Relaxed point defects in Ba2ZnGe3 (Fmmm)

Each is one defect in a periodic cell, named by the atoms that it adds and removes. Nearby atoms may have rearranged, and its site needn't be the most stable one. Unless it was free, the lattice is the bulk crystal's, which may come from another functional.

One Ba vacancy (Ba15Ge24Zn8), relaxed in r2SCAN:
47
Lattice="0 10.1357 0 8.6545 -5.0679 -7.4998 -17.3091 -20.2714 0" pbc="T T T"
Ba -8.627 -22.922 -7.452
Ba -0.015 -12.765 -7.484
Ba -4.354 -12.553 -7.452
Ba 4.342 -2.439 -7.484
Ge 2.202 -4.954 -6.252
Ge 2.125 -0.114 -6.252
Ge -6.466 -15.115 -6.224
Ge -2.224 -15.128 -6.233
Ge -6.516 -10.224 -6.224
Ge -2.128 -10.23 -6.235
Ge 6.455 -4.974 -6.235
Ge 6.551 -0.075 -6.233
Ge -8.659 -15.41 -4.995
Zn -8.615 -10.106 -4.984
Zn 0.001 -10.092 -5.014
Ge -4.323 -9.93 -4.995
Ge -0.002 -5.162 -4.972
Zn -4.367 -5.097 -4.984
Ge 4.329 0.094 -4.972
Zn 4.326 5.025 -5.014
Ba -10.827 -17.737 -3.75
Ba -10.693 -12.67 -3.75
Ba -6.491 -7.602 -3.75
Ba -2.154 -7.602 -3.75
Ba -2.289 -2.534 -3.75
Ba 2.164 -2.534 -3.75
Ba 2.164 2.534 -3.75
Zn -12.983 -20.228 -2.486
Ge -12.98 -15.297 -2.528
Zn -4.367 -10.106 -2.515
Ge -8.659 -9.93 -2.505
Ge -4.323 -5.274 -2.505
Zn -8.615 -5.097 -2.515
Ge -0.002 0.094 -2.528
Zn 0.001 5.025 -2.486
Ge -10.758 -15.128 -1.267
Ge -10.854 -10.23 -1.264
Ge -6.516 -4.98 -1.276
Ge -2.128 -4.974 -1.264
Ge -6.466 -0.088 -1.276
Ge -2.224 -0.075 -1.267
Ge -15.184 -15.09 -1.247
Ge -15.107 -10.249 -1.247
Ba -12.967 -12.765 -0.015
Ba -4.354 -2.65 -0.048
Ba -8.627 -2.417 -0.048
Ba -0.015 7.697 -0.015

One Zn vacancy (Ba16Ge24Zn7), relaxed in r2SCAN:
47
Lattice="0 10.1357 0 8.6545 -5.0679 -7.4998 -17.3091 -20.2714 0" pbc="T T T"
Ba -4.324 -17.856 -7.499
Ba -4.324 -12.551 -7.499
Ba 4.324 -7.72 -7.499
Ba 4.324 -2.416 -7.499
Ge -6.462 -15.204 -6.28
Ge 6.462 -5.068 -6.28
Ge -6.549 -20.271 -6.229
Ge -2.207 -15.204 -6.234
Ge -2.17 -10.136 -6.24
Ge 2.207 -5.068 -6.234
Ge 2.17 0 -6.24
Ge 6.549 0 -6.229
Ge -8.655 -15.204 -4.995
Zn -4.346 -15.204 -5.002
Zn -8.655 -10.136 -4.999
Ge -4.361 -10.136 -4.95
Zn 0 -10.136 -5.032
Ge 0 -5.068 -4.976
Ge 4.361 0 -4.95
Zn 4.346 5.068 -5.002
Ba -2.172 -7.606 -3.752
Ba -2.172 -2.53 -3.752
Ba 2.172 -2.53 -3.752
Ba 2.172 2.53 -3.752
Ba -10.753 -17.656 -3.712
Ba -10.753 -12.752 -3.712
Ba -6.556 -12.752 -3.712
Ba -6.556 -7.52 -3.712
Ge -12.984 -15.204 -2.494
Zn -12.94 -10.136 -2.496
Ge -8.655 -10.136 -2.521
Zn -4.369 -10.136 -2.496
Ge -4.325 -5.068 -2.494
Ge 0 0 -2.547
Zn 0 5.068 -2.497
Ge -15.2 -15.204 -1.269
Ge -15.073 -10.136 -1.291
Ge -10.748 -5.068 -1.265
Ge -6.561 -5.068 -1.265
Ge -2.236 0 -1.291
Ge -2.109 5.068 -1.269
Ge -10.852 -10.136 -1.249
Ge -6.457 0 -1.249
Ba -8.655 -7.655 -0.027
Ba -8.655 -2.481 -0.027
Ba 0 2.42 -0.019
Ba 0 7.716 -0.019

One Ge vacancy (Ba16Ge23Zn8), relaxed in r2SCAN:
47
Lattice="0 10.1357 0 8.6545 -5.0679 -7.4998 -17.3091 -20.2714 0" pbc="T T T"
Ba -4.315 -17.85 -7.497
Ba 0.014 -12.714 -7.496
Ba -4.315 -12.557 -7.497
Ba 0.014 -7.558 -7.496
Ba 8.641 -2.645 -7.496
Ba 8.641 2.645 -7.496
Ge -2.168 -15.204 -6.279
Ge 2.118 -10.136 -6.279
Ge 6.421 -5.068 -6.271
Ge -6.546 -20.271 -6.245
Ge -6.418 -15.204 -6.243
Ge -2.126 -10.136 -6.212
Ge 2.21 -5.068 -6.239
Ge 6.514 0 -6.25
Zn -8.661 -20.271 -5.02
Ge -8.67 -15.204 -4.985
Ge -4.355 -10.136 -4.972
Zn -4.252 -5.068 -4.991
Ge 0.014 -5.068 -4.984
Zn 4.325 -5.068 -5.006
Zn 0.06 0 -4.97
Ge 4.29 0 -4.911
Ba -10.812 -17.736 -3.751
Ba -10.812 -12.671 -3.751
Ba -2.173 -7.595 -3.759
Ba -2.173 -2.541 -3.759
Ba -6.488 -12.755 -3.731
Ba -6.488 -7.517 -3.731
Ba 2.161 -2.513 -3.75
Ba 2.161 2.513 -3.75
Ge -12.998 -15.204 -2.511
Zn -12.952 -10.136 -2.462
Ge -8.643 -10.136 -2.539
Zn -4.358 -10.136 -2.504
Zn -8.586 -5.068 -2.458
Ge -4.354 -5.068 -2.53
Ge -0.048 0 -2.501
Zn 0.009 5.068 -2.483
Ge -15.195 -15.204 -1.264
Ge -15.108 -10.136 -1.257
Ge -10.816 -10.136 -1.27
Ge -10.771 -5.068 -1.274
Ge -2.116 -5.068 -1.323
Ge -6.454 0 -1.258
Ge -2.26 0 -1.268
Ba -4.359 -2.729 -0.007
Ba -4.359 2.729 -0.007
